Relaxed surfaces of TiSe (P-6m2)

Miller indices refer to the conventional cell with roughly a = 3.4 Å, c = 3.4 Å. A slab's termination, or an adsorbate's site, needn't be the most stable one. Unless it was free, the lattice is the bulk crystal's, which may come from another functional.

A (21-31) slab (15 Se and 15 Ti atoms), relaxed in r2SCAN+D4 with the first 14 atoms held:
30
Lattice="4.7937 0 0 -1.2557 6.6785 0 0 0 30.4013" pbc="T T F"
Ti 1.164 1.923 11.584
Se 3.561 1.489 12.466
Ti 3.538 4.073 12.643
Se 1.141 3.639 13.525
Ti 1.118 6.224 13.701
Se 3.515 5.789 14.583
Ti -0.046 1.695 14.76
Se 2.351 1.261 15.642
Ti 2.328 3.846 15.818
Se -0.069 3.411 16.7
Ti -0.092 5.996 16.877
Se 2.305 5.562 17.759
Ti 3.538 1.468 17.935
Se 1.141 1.034 18.817
Se -0.021 5.065 7.325
Ti 2.38 5.221 8.158
Se 3.638 1.085 8.415
Ti 1.238 0.479 9.083
Ti -0.004 4.169 9.675
Se 2.383 3.766 10.257
Ti 2.317 6.358 10.623
Se -0.063 6.018 11.434
Ti 1.107 3.629 19.02
Se 3.516 3.187 19.866
Ti 3.497 5.796 20.038
Se 1.053 5.298 20.991
Ti 2.338 1.289 21.149
Se -0.054 0.707 22.067
Ti -0.004 3.229 22.064
Se 2.384 2.97 23.082

A (10-11) slab (7 Se and 7 Ti atoms), relaxed in r2SCAN+D4 with the first 6 atoms held:
14
Lattice="3.4058 0 0 1.7029 4.481 0 0 0 28.3929" pbc="T T F"
Se 1.703 0.623 11.791
Ti 3.406 2.54 12.161
Se 1.703 3.162 14.011
Ti 1.703 0.598 14.381
Se 3.406 1.221 16.232
Ti 1.703 3.138 16.602
Se 3.406 0.017 7.243
Ti 1.703 1.802 7.871
Se 3.406 2.562 9.589
Ti 3.406 0.018 9.879
Se 3.406 3.767 18.395
Ti 3.406 1.215 18.962
Ti 3.406 3.927 20.81
Se 1.703 1.981 20.973

A (11-20) slab (9 Se and 9 Ti atoms), relaxed in r2SCAN+D4:
18
Lattice="3.3734 0 0 0 5.899 0 0 0 28.3233" pbc="T T F"
Se 1.687 3.817 7.059
Ti 0 5.509 7.845
Se 1.687 1.07 9.034
Ti 0 3.071 9.024
Ti 0 0.051 10.757
Se 1.687 3.985 10.765
Se 1.687 1.049 12.455
Ti 0 3.012 12.456
Ti 0 0.072 14.162
Se 1.687 4.003 14.162
Se 1.687 1.049 15.868
Ti 0 3.012 15.867
Ti 0 0.051 17.567
Se 1.687 3.985 17.558
Se 1.687 1.07 19.29
Ti 0 3.071 19.299
Ti 0 5.509 20.478
Se 1.687 3.817 21.264

A (20-21) slab (12 Se and 12 Ti atoms), relaxed in r2SCAN+D4 with the first 10 atoms held:
24
Lattice="3.4058 0 0 1.7029 7.3634 0 0 0 29.7893" pbc="T T F"
Se 1.703 7.334 11.629
Ti 1.703 5 12.755
Se 3.406 3.061 12.98
Ti 3.406 0.728 14.106
Se 3.406 6.152 14.332
Ti 3.406 3.819 15.458
Se 1.703 1.88 15.683
Ti 3.406 6.91 16.809
Se 1.703 4.971 17.034
Ti 1.703 2.637 18.16
Se 3.406 5.128 7.406
Ti 1.703 6.922 7.814
Se 1.703 1.206 8.75
Ti 3.406 3.063 8.914
Ti 3.406 6.132 9.94
Se 1.703 4.21 10.343
Ti 1.703 1.9 11.397
Se 3.406 0.697 18.418
Se 3.406 3.803 19.638
Ti 1.703 5.769 19.577
Ti 3.406 1.563 20.883
Se 3.406 6.919 21.283
Ti 3.406 4.49 21.954
Se 1.703 2.749 22.607
